Relaxed structures: F-43m GaAs(100) on Pnma Sr2Si(001)

8 cells of GaAs(100) on 3 of Sr2Si(001), with [011] along [100]; the film is strained by +1.3% and −3.9% in the plane and +1.3% along its normal. The learned potential PET-MAD placed the film on the substrate, for up to three pairs of terminations. DFT then relaxed up to 6 Å on each side of the interface, with the rest of the substrate held and the rest of the film rigid, and the same atoms of each slab alone.

The interface (64 As, 64 Ga, 30 Si and 60 Sr atoms), relaxed in r2SCAN+rVV10:
218
Lattice="0 8.0908 0 -15.3613 0 0 0 0 60.48" pbc="T T F"
Sr -11.52 3.73 7.814
Sr -6.4 3.73 7.814
Sr -1.279 3.73 7.814
Sr -14.088 7.057 8.446
Sr -8.968 7.057 8.446
Sr -3.848 7.057 8.446
Si -14.083 2.076 8.594
Si -8.962 2.076 8.594
Si -3.842 2.076 8.594
Sr -11.523 1.156 10.182
Sr -6.403 1.156 10.182
Sr -1.282 1.156 10.182
Si -11.527 6.065 10.235
Si -6.407 6.065 10.235
Si -1.286 6.065 10.235
Sr -14.083 4.011 11.026
Sr -8.963 4.011 11.026
Sr -3.842 4.011 11.026
Sr -14.078 8.001 12.478
Sr -8.957 8.001 12.478
Sr -3.837 8.001 12.478
Si -11.521 2.051 13.186
Si -6.401 2.051 13.186
Si -1.28 2.051 13.186
Sr -11.521 5.275 13.423
Sr -6.401 5.275 13.423
Sr -1.28 5.275 13.423
Sr -14.081 2.816 14.912
Sr -8.961 2.816 14.912
Sr -3.84 2.816 14.912
Si -14.081 6.04 15.149
Si -8.961 6.04 15.149
Si -3.84 6.04 15.149
Sr -11.521 0.155 15.844
Sr -6.401 0.155 15.844
Sr -1.28 0.155 15.844
Sr -11.521 4.2 17.271
Sr -6.401 4.2 17.271
Sr -1.28 4.2 17.271
Si -14.081 1.994 17.966
Si -8.961 1.994 17.966
Si -3.84 1.994 17.966
Sr -14.081 6.861 18.203
Sr -8.961 6.861 18.203
Sr -3.84 6.861 18.203
Sr -11.521 1.23 19.692
Sr -6.401 1.23 19.692
Sr -1.28 1.23 19.692
Si -11.521 6.096 19.929
Si -6.401 6.096 19.929
Si -1.28 6.096 19.929
Sr -14.081 3.891 20.624
Sr -8.961 3.891 20.624
Sr -3.84 3.891 20.624
Sr -14.081 7.936 22.051
Sr -8.961 7.936 22.051
Sr -3.84 7.936 22.051
Si -11.521 2.051 22.746
Si -6.401 2.051 22.746
Si -1.28 2.051 22.746
Sr -11.521 5.275 22.983
Sr -6.401 5.275 22.983
Sr -1.28 5.275 22.983
Sr -14.081 2.816 24.472
Sr -8.961 2.816 24.472
Sr -3.84 2.816 24.472
Si -14.081 6.04 24.709
Si -8.961 6.04 24.709
Si -3.84 6.04 24.709
Sr -11.52 0.068 25.268
Sr -6.499 0.125 25.543
Sr -1.179 0.126 25.542
Sr -6.371 4.079 26.769
Sr -1.306 4.08 26.769
Sr -11.521 3.553 27.108
Si -3.841 1.95 27.446
Si -14.263 1.874 27.525
Si -8.78 1.873 27.526
Sr -3.839 6.861 27.651
Sr -13.856 6.886 27.839
Sr -9.184 6.883 27.837
Si -6.504 6.12 29.112
Si -1.174 6.121 29.113
Sr -6.068 1.189 29.59
Sr -1.61 1.189 29.586
Si -11.52 5.377 29.563
Sr -14.454 3.929 29.958
Sr -8.586 3.93 29.956
Sr -11.516 0.712 30.613
Sr -3.837 5.261 30.954
Ga -7.475 6.815 31.207
Ga -0.199 6.817 31.207
Ga -11.518 3.972 31.473
Ga -3.836 2.05 31.627
As -5.999 3.152 32.304
As -1.674 3.153 32.304
As -13.387 7.056 32.306
As -9.648 7.056 32.308
As -13.506 2.967 32.525
As -9.529 2.967 32.524
As -5.535 7.348 32.491
As -2.139 7.35 32.491
Ga -13.435 5.084 33.837
Ga -9.599 5.084 33.838
Ga -5.8 5.191 33.802
Ga -1.871 5.193 33.801
Ga -13.455 0.905 33.878
Ga -9.579 0.905 33.879
Ga -5.806 1.215 33.91
Ga -1.866 1.216 33.911
As -11.518 0.989 35.335
As -3.836 1.191 35.344
As -11.517 5.104 35.329
As -15.349 5.157 35.322
As -7.683 5.156 35.321
As -3.835 5.162 35.27
As -15.335 1.114 35.381
As -7.699 1.114 35.381
Ga -15.35 3.144 36.73
Ga -11.516 3.058 36.698
Ga -7.682 3.143 36.73
Ga -3.836 3.177 36.729
Ga -11.516 7.108 36.739
Ga -15.36 7.168 36.73
Ga -7.673 7.168 36.73
Ga -3.835 7.201 36.684
As -13.437 3.123 38.197
As -9.596 3.123 38.197
As -5.756 3.123 38.197
As -1.915 3.123 38.197
As -13.437 7.169 38.197
As -9.596 7.169 38.197
As -5.756 7.169 38.197
As -1.915 7.169 38.197
Ga -13.436 1.101 39.589
Ga -9.596 1.101 39.589
Ga -5.756 1.101 39.589
Ga -1.915 1.101 39.589
Ga -13.436 5.146 39.589
Ga -9.596 5.146 39.589
Ga -5.756 5.146 39.589
Ga -1.915 5.146 39.589
As -15.357 1.101 41.057
As -11.516 1.101 41.057
As -7.676 1.101 41.057
As -3.836 1.101 41.057
As -15.357 5.146 41.057
As -11.516 5.146 41.057
As -7.676 5.146 41.057
As -3.836 5.146 41.057
Ga -15.357 3.123 42.45
Ga -11.516 3.123 42.45
Ga -7.676 3.123 42.45
Ga -3.835 3.123 42.45
Ga -15.357 7.169 42.45
Ga -11.516 7.169 42.45
Ga -7.676 7.169 42.45
Ga -3.835 7.169 42.45
As -13.437 3.123 43.918
As -9.596 3.123 43.918
As -5.756 3.123 43.918
As -1.915 3.123 43.918
As -13.437 7.169 43.918
As -9.596 7.169 43.918
As -5.756 7.169 43.918
As -1.915 7.169 43.918
Ga -13.436 1.101 45.31
Ga -9.596 1.101 45.31
Ga -5.756 1.101 45.31
Ga -1.915 1.101 45.31
Ga -13.436 5.146 45.31
Ga -9.596 5.146 45.31
Ga -5.756 5.146 45.31
Ga -1.915 5.146 45.31
As -15.357 1.101 46.778
As -11.516 1.101 46.778
As -7.676 1.101 46.778
As -3.836 1.101 46.778
As -15.357 5.146 46.778
As -11.516 5.146 46.778
As -7.676 5.146 46.778
As -3.836 5.146 46.778
Ga -15.357 3.123 48.171
Ga -11.516 3.123 48.171
Ga -7.676 3.123 48.171
Ga -3.835 3.123 48.171
Ga -15.357 7.169 48.171
Ga -11.516 7.169 48.171
Ga -7.676 7.169 48.171
Ga -3.835 7.169 48.171
As -13.438 3.121 49.633
As -9.595 3.119 49.633
As -5.758 3.121 49.633
As -1.914 3.119 49.633
As -13.435 7.164 49.633
As -9.598 7.166 49.633
As -5.755 7.164 49.633
As -1.917 7.166 49.633
Ga -13.438 1.098 51.057
Ga -9.6 1.097 51.062
Ga -5.757 1.098 51.057
Ga -1.919 1.097 51.062
Ga -13.44 5.143 51.062
Ga -9.598 5.143 51.057
Ga -5.759 5.143 51.062
Ga -1.917 5.143 51.057
As -15.355 0.825 52.618
As -7.674 0.825 52.618
As -11.52 1.367 52.622
As -3.84 1.367 52.622
As -11.515 4.87 52.618
As -3.834 4.87 52.618
As -7.68 5.412 52.622
As 0.001 5.412 52.622
Ga -15.358 3.119 52.684
Ga -7.678 3.119 52.684
Ga -11.518 7.164 52.684
Ga -3.837 7.164 52.684

The strained slab of F-43m GaAs(100) alone (64 As and 64 Ga atoms), relaxed in r2SCAN+rVV10:
128
Lattice="0 8.0908 0 -15.3613 0 0 0 0 33.6" pbc="T T F"
Ga -11.515 3.1 6.519
Ga -3.835 3.1 6.518
Ga -15.356 7.145 6.519
Ga -7.675 7.145 6.517
As -13.783 3.101 6.696
As -9.246 3.101 6.696
As -6.103 3.1 6.696
As -1.567 3.1 6.695
As -13.088 7.146 6.696
As -9.943 7.146 6.696
As -5.407 7.146 6.696
As -2.263 7.146 6.696
Ga -13.435 1.078 8.195
Ga -9.595 1.078 8.195
Ga -5.755 1.078 8.195
Ga -1.915 1.078 8.195
Ga -13.436 5.123 8.195
Ga -9.595 5.123 8.195
Ga -5.755 5.123 8.195
Ga -1.915 5.123 8.194
As -15.356 1.067 9.683
As -11.515 1.087 9.684
As -7.675 1.067 9.684
As -3.835 1.087 9.684
As -15.356 5.132 9.684
As -11.515 5.112 9.683
As -7.675 5.132 9.684
As -3.835 5.112 9.683
Ga -15.355 3.099 11.064
Ga -11.515 3.099 11.076
Ga -7.674 3.099 11.064
Ga -3.834 3.099 11.076
Ga -15.355 7.145 11.076
Ga -11.515 7.144 11.064
Ga -7.675 7.144 11.076
Ga -3.834 7.144 11.064
As -13.435 3.097 12.541
As -9.595 3.097 12.541
As -5.754 3.097 12.541
As -1.914 3.097 12.541
As -13.435 7.143 12.541
As -9.595 7.143 12.541
As -5.754 7.143 12.541
As -1.914 7.143 12.541
Ga -13.435 1.075 13.934
Ga -9.595 1.075 13.934
Ga -5.754 1.075 13.934
Ga -1.914 1.075 13.934
Ga -13.435 5.12 13.934
Ga -9.595 5.12 13.934
Ga -5.754 5.12 13.934
Ga -1.914 5.12 13.934
As -15.355 1.074 15.402
As -11.515 1.074 15.402
As -7.675 1.074 15.402
As -3.834 1.074 15.402
As -15.355 5.12 15.402
As -11.515 5.12 15.402
As -7.675 5.12 15.402
As -3.834 5.12 15.402
Ga -15.355 3.097 16.794
Ga -11.515 3.097 16.794
Ga -7.674 3.097 16.794
Ga -3.834 3.097 16.794
Ga -15.355 7.143 16.794
Ga -11.515 7.143 16.794
Ga -7.674 7.143 16.794
Ga -3.834 7.143 16.794
As -13.435 3.097 18.262
As -9.595 3.097 18.262
As -5.754 3.097 18.262
As -1.914 3.097 18.262
As -13.435 7.143 18.262
As -9.595 7.143 18.262
As -5.754 7.143 18.262
As -1.914 7.143 18.262
Ga -13.435 1.075 19.655
Ga -9.595 1.075 19.655
Ga -5.754 1.075 19.655
Ga -1.914 1.075 19.655
Ga -13.435 5.12 19.655
Ga -9.595 5.12 19.655
Ga -5.754 5.12 19.655
Ga -1.914 5.12 19.655
As -15.355 1.074 21.123
As -11.515 1.074 21.123
As -7.675 1.074 21.123
As -3.834 1.074 21.123
As -15.355 5.12 21.123
As -11.515 5.12 21.123
As -7.675 5.12 21.123
As -3.834 5.12 21.123
Ga -15.355 3.097 22.515
Ga -11.515 3.097 22.515
Ga -7.674 3.097 22.515
Ga -3.834 3.097 22.515
Ga -15.355 7.143 22.515
Ga -11.515 7.143 22.515
Ga -7.674 7.143 22.515
Ga -3.834 7.143 22.515
As -13.437 3.095 23.978
As -9.594 3.092 23.978
As -5.756 3.095 23.978
As -1.913 3.092 23.978
As -13.434 7.138 23.978
As -9.596 7.14 23.978
As -5.753 7.138 23.978
As -1.916 7.14 23.978
Ga -13.437 1.072 25.402
Ga -9.598 1.071 25.406
Ga -5.756 1.072 25.402
Ga -1.918 1.071 25.406
Ga -13.439 5.116 25.406
Ga -9.596 5.117 25.402
Ga -5.758 5.116 25.406
Ga -1.916 5.117 25.402
As -15.354 0.799 26.963
As -7.673 0.799 26.963
As -11.519 1.341 26.967
As -3.838 1.341 26.967
Ga -15.357 3.093 27.029
Ga -7.676 3.093 27.029
As -11.513 4.844 26.963
As -3.833 4.844 26.963
As -15.359 5.386 26.967
As -7.679 5.386 26.967
Ga -11.517 7.138 27.029
Ga -3.836 7.138 27.029

The interface (64 As, 64 Ga, 30 Si and 60 Sr atoms), relaxed in r2SCAN+rVV10:
218
Lattice="0 8.0908 0 -15.3613 0 0 0 0 60.48" pbc="T T F"
Sr -11.52 3.73 6.752
Sr -6.4 3.73 6.752
Sr -1.279 3.73 6.752
Sr -14.088 7.057 7.384
Sr -8.968 7.057 7.384
Sr -3.848 7.057 7.384
Si -14.083 2.076 7.532
Si -8.962 2.076 7.532
Si -3.842 2.076 7.532
Sr -11.523 1.156 9.12
Sr -6.403 1.156 9.12
Sr -1.282 1.156 9.12
Si -11.527 6.065 9.173
Si -6.407 6.065 9.173
Si -1.286 6.065 9.173
Sr -14.083 4.011 9.964
Sr -8.963 4.011 9.964
Sr -3.842 4.011 9.964
Sr -14.078 8.001 11.416
Sr -8.957 8.001 11.416
Sr -3.837 8.001 11.416
Si -11.521 2.051 12.124
Si -6.401 2.051 12.124
Si -1.28 2.051 12.124
Sr -11.521 5.275 12.361
Sr -6.401 5.275 12.361
Sr -1.28 5.275 12.361
Sr -14.081 2.816 13.85
Sr -8.961 2.816 13.85
Sr -3.84 2.816 13.85
Si -14.081 6.04 14.087
Si -8.961 6.04 14.087
Si -3.84 6.04 14.087
Sr -11.521 0.155 14.782
Sr -6.401 0.155 14.782
Sr -1.28 0.155 14.782
Sr -11.521 4.2 16.209
Sr -6.401 4.2 16.209
Sr -1.28 4.2 16.209
Si -14.081 1.994 16.904
Si -8.961 1.994 16.904
Si -3.84 1.994 16.904
Sr -14.081 6.861 17.141
Sr -8.961 6.861 17.141
Sr -3.84 6.861 17.141
Sr -11.521 1.23 18.63
Sr -6.401 1.23 18.63
Sr -1.28 1.23 18.63
Si -11.521 6.096 18.867
Si -6.401 6.096 18.867
Si -1.28 6.096 18.867
Sr -14.081 3.891 19.562
Sr -8.961 3.891 19.562
Sr -3.84 3.891 19.562
Sr -14.081 7.936 20.989
Sr -8.961 7.936 20.989
Sr -3.84 7.936 20.989
Si -11.521 2.051 21.684
Si -6.401 2.051 21.684
Si -1.28 2.051 21.684
Sr -11.521 5.275 21.921
Sr -6.401 5.275 21.921
Sr -1.28 5.275 21.921
Sr -14.081 2.816 23.41
Sr -8.961 2.816 23.41
Sr -3.84 2.816 23.41
Si -14.081 6.04 23.647
Si -8.961 6.04 23.647
Si -3.84 6.04 23.647
Sr -11.533 0.061 24.341
Sr -6.431 0.162 24.369
Sr -1.246 0.157 24.412
Sr -11.523 4.124 25.688
Sr -6.348 3.947 25.843
Sr -1.319 3.999 25.885
Si -3.815 1.852 26.403
Si -8.822 1.944 26.47
Si -14.166 1.981 26.499
Sr -3.866 6.83 26.653
Sr -8.851 6.854 26.702
Sr -14.177 6.865 26.798
Sr -11.48 0.928 28.081
Si -11.481 5.949 28.088
Si -6.304 5.895 28.293
Si -1.491 6.106 28.356
Sr -6.354 1.198 28.691
Sr -1.339 1.28 28.705
Sr -13.662 3.958 29.128
Sr -9.194 4.039 29.094
As -3.859 2.331 30.127
As -15.356 6.363 30.092
Sr -3.838 5.67 30.499
As -7.06 6.184 30.451
As -11.417 2.357 30.573
Ga -0.013 0.38 31.603
Ga -7.719 0.452 31.557
Ga -0.193 3.672 31.587
Ga -7.549 3.668 31.66
Ga -3.887 0.742 32.038
Ga -11.519 0.527 32.093
Ga -11.526 3.944 32.309
Ga -3.885 3.205 32.447
As -1.866 0.132 33.234
As -9.495 0.145 33.288
As -13.561 0.153 33.27
As -5.89 0.183 33.271
As -1.877 4.201 33.299
As -13.663 4.253 33.273
As -9.423 4.272 33.321
As -5.86 4.189 33.364
Ga -1.922 2.136 34.701
Ga -13.483 2.206 34.681
Ga -9.618 2.202 34.684
Ga -13.487 6.237 34.707
Ga -1.943 6.238 34.696
Ga -9.586 6.253 34.741
Ga -5.775 6.266 34.683
Ga -5.82 2.141 34.756
As -11.551 2.189 36.152
As -7.736 2.187 36.218
As -3.857 2.179 36.176
As -0.014 2.186 36.196
As -11.546 6.237 36.161
As -7.672 6.245 36.199
As -3.863 6.235 36.165
As -0.034 6.242 36.186
Ga -11.546 0.167 37.569
Ga -7.706 0.167 37.569
Ga -3.865 0.167 37.569
Ga -0.025 0.167 37.569
Ga -11.546 4.213 37.569
Ga -7.706 4.213 37.569
Ga -3.865 4.213 37.569
Ga -0.025 4.213 37.569
As -13.466 0.167 39.037
As -9.626 0.167 39.037
As -5.785 0.167 39.037
As -1.945 0.167 39.037
As -13.466 4.213 39.037
As -9.626 4.213 39.037
As -5.785 4.213 39.037
As -1.945 4.213 39.037
Ga -13.466 2.19 40.429
Ga -9.626 2.19 40.429
Ga -5.785 2.19 40.429
Ga -1.945 2.19 40.429
Ga -13.466 6.235 40.429
Ga -9.626 6.235 40.429
Ga -5.785 6.235 40.429
Ga -1.945 6.235 40.429
As -11.546 2.19 41.898
As -7.706 2.19 41.898
As -3.865 2.19 41.898
As -0.025 2.19 41.898
As -11.546 6.235 41.898
As -7.706 6.235 41.898
As -3.865 6.235 41.898
As -0.025 6.235 41.898
Ga -11.546 0.167 43.29
Ga -7.706 0.167 43.29
Ga -3.865 0.167 43.29
Ga -0.025 0.167 43.29
Ga -11.546 4.213 43.29
Ga -7.706 4.213 43.29
Ga -3.865 4.213 43.29
Ga -0.025 4.213 43.29
As -13.466 0.167 44.758
As -9.626 0.167 44.758
As -5.785 0.167 44.758
As -1.945 0.167 44.758
As -13.466 4.213 44.758
As -9.626 4.213 44.758
As -5.785 4.213 44.758
As -1.945 4.213 44.758
Ga -13.466 2.19 46.151
Ga -9.626 2.19 46.151
Ga -5.785 2.19 46.151
Ga -1.945 2.19 46.151
Ga -13.466 6.235 46.151
Ga -9.626 6.235 46.151
Ga -5.785 6.235 46.151
Ga -1.945 6.235 46.151
As -11.546 2.19 47.619
As -7.706 2.19 47.619
As -3.865 2.19 47.619
As -0.025 2.19 47.619
As -11.546 6.235 47.619
As -7.706 6.235 47.619
As -3.865 6.235 47.619
As -0.025 6.235 47.619
Ga -7.707 0.15 49.013
Ga -0.026 0.15 49.013
Ga -11.547 0.186 49.012
Ga -3.866 0.186 49.012
Ga -11.547 4.195 49.013
Ga -7.707 4.231 49.012
Ga -3.866 4.195 49.013
Ga -0.026 4.231 49.012
As -13.467 0.164 50.499
As -9.628 0.167 50.501
As -5.786 0.164 50.499
As -1.947 0.167 50.501
As -13.468 4.213 50.501
As -9.627 4.209 50.499
As -5.788 4.213 50.501
As -1.946 4.209 50.499
Ga -13.92 2.187 51.818
Ga -9.177 2.188 51.826
Ga -6.24 2.187 51.818
Ga -1.496 2.188 51.826
Ga -13.017 6.234 51.826
Ga -10.08 6.233 51.818
Ga -5.337 6.234 51.826
Ga -2.399 6.233 51.818
As -7.704 2.169 53.636
As -0.023 2.169 53.636
As -11.544 6.215 53.636
As -3.864 6.215 53.636

The strained slab of F-43m GaAs(100) alone (64 As and 64 Ga atoms), relaxed in r2SCAN+rVV10:
128
Lattice="0 8.0908 0 -15.3613 0 0 0 0 38.4" pbc="T T F"
As -11.604 2.167 7.435
As -3.919 2.167 7.433
As -7.753 6.213 7.433
As -0.079 6.212 7.434
Ga -11.52 0.682 9.219
Ga -3.84 0.682 9.217
Ga -3.839 3.65 9.219
Ga -11.519 3.65 9.22
Ga -7.678 4.728 9.218
Ga 0.001 4.727 9.218
Ga -15.359 7.695 9.22
Ga -7.678 7.695 9.22
As -13.439 0.135 10.613
As -5.757 0.135 10.613
As -9.598 0.153 10.611
As -1.919 0.152 10.611
As -13.439 4.198 10.612
As -9.597 4.18 10.612
As -5.758 4.198 10.612
As -1.918 4.18 10.612
Ga -13.469 2.167 12.014
Ga -9.577 2.166 12.03
Ga -5.787 2.167 12.014
Ga -1.897 2.166 12.03
Ga -13.418 6.212 12.031
Ga -9.628 6.212 12.014
Ga -5.737 6.211 12.03
Ga -1.948 6.212 12.014
As -15.359 2.165 13.509
As -11.526 2.166 13.481
As -7.678 2.165 13.509
As -3.845 2.166 13.481
As -11.518 6.211 13.509
As -7.686 6.211 13.481
As -3.838 6.211 13.509
As -0.005 6.211 13.481
Ga -11.522 0.142 14.881
Ga -7.681 0.142 14.881
Ga -3.841 0.142 14.881
Ga -0.001 0.142 14.881
Ga -11.522 4.188 14.881
Ga -7.681 4.188 14.881
Ga -3.841 4.188 14.881
Ga -0.001 4.188 14.881
As -13.442 0.142 16.349
As -9.601 0.142 16.349
As -5.761 0.142 16.349
As -1.921 0.142 16.349
As -13.442 4.188 16.349
As -9.601 4.188 16.349
As -5.761 4.188 16.349
As -1.921 4.188 16.349
Ga -13.442 2.165 17.742
Ga -9.601 2.165 17.742
Ga -5.761 2.165 17.742
Ga -1.921 2.165 17.742
Ga -13.442 6.21 17.742
Ga -9.601 6.21 17.742
Ga -5.761 6.21 17.742
Ga -1.921 6.21 17.742
As -11.522 2.165 19.21
As -7.681 2.165 19.21
As -3.841 2.165 19.21
As -0.001 2.165 19.21
As -11.522 6.21 19.21
As -7.681 6.21 19.21
As -3.841 6.21 19.21
As -0.001 6.21 19.21
Ga -11.522 0.142 20.602
Ga -7.681 0.142 20.602
Ga -3.841 0.142 20.602
Ga -0.001 0.142 20.602
Ga -11.522 4.188 20.602
Ga -7.681 4.188 20.602
Ga -3.841 4.188 20.602
Ga -0.001 4.188 20.602
As -13.442 0.142 22.07
As -9.601 0.142 22.07
As -5.761 0.142 22.07
As -1.921 0.142 22.07
As -13.442 4.188 22.07
As -9.601 4.188 22.07
As -5.761 4.188 22.07
As -1.921 4.188 22.07
Ga -13.442 2.165 23.463
Ga -9.601 2.165 23.463
Ga -5.761 2.165 23.463
Ga -1.921 2.165 23.463
Ga -13.442 6.21 23.463
Ga -9.601 6.21 23.463
Ga -5.761 6.21 23.463
Ga -1.921 6.21 23.463
As -11.522 2.165 24.931
As -7.681 2.165 24.931
As -3.841 2.165 24.931
As -0.001 2.165 24.931
As -11.522 6.21 24.931
As -7.681 6.21 24.931
As -3.841 6.21 24.931
As -0.001 6.21 24.931
Ga -7.682 0.125 26.325
Ga -0.002 0.125 26.325
Ga -11.523 0.161 26.324
Ga -3.842 0.161 26.324
Ga -11.523 4.17 26.325
Ga -7.683 4.206 26.324
Ga -3.842 4.17 26.325
Ga -0.002 4.206 26.324
As -13.443 0.139 27.811
As -9.604 0.143 27.813
As -5.762 0.139 27.811
As -1.923 0.143 27.813
As -13.444 4.188 27.813
As -9.602 4.184 27.811
As -5.763 4.188 27.813
As -1.922 4.184 27.811
Ga -13.896 2.163 29.13
Ga -9.153 2.163 29.138
Ga -6.215 2.163 29.13
Ga -1.472 2.163 29.138
Ga -12.993 6.209 29.138
Ga -10.056 6.208 29.13
Ga -5.312 6.209 29.138
Ga -2.375 6.208 29.13
As -7.68 2.144 30.949
As 0.001 2.144 30.949
As -11.52 6.19 30.949
As -3.839 6.19 30.949
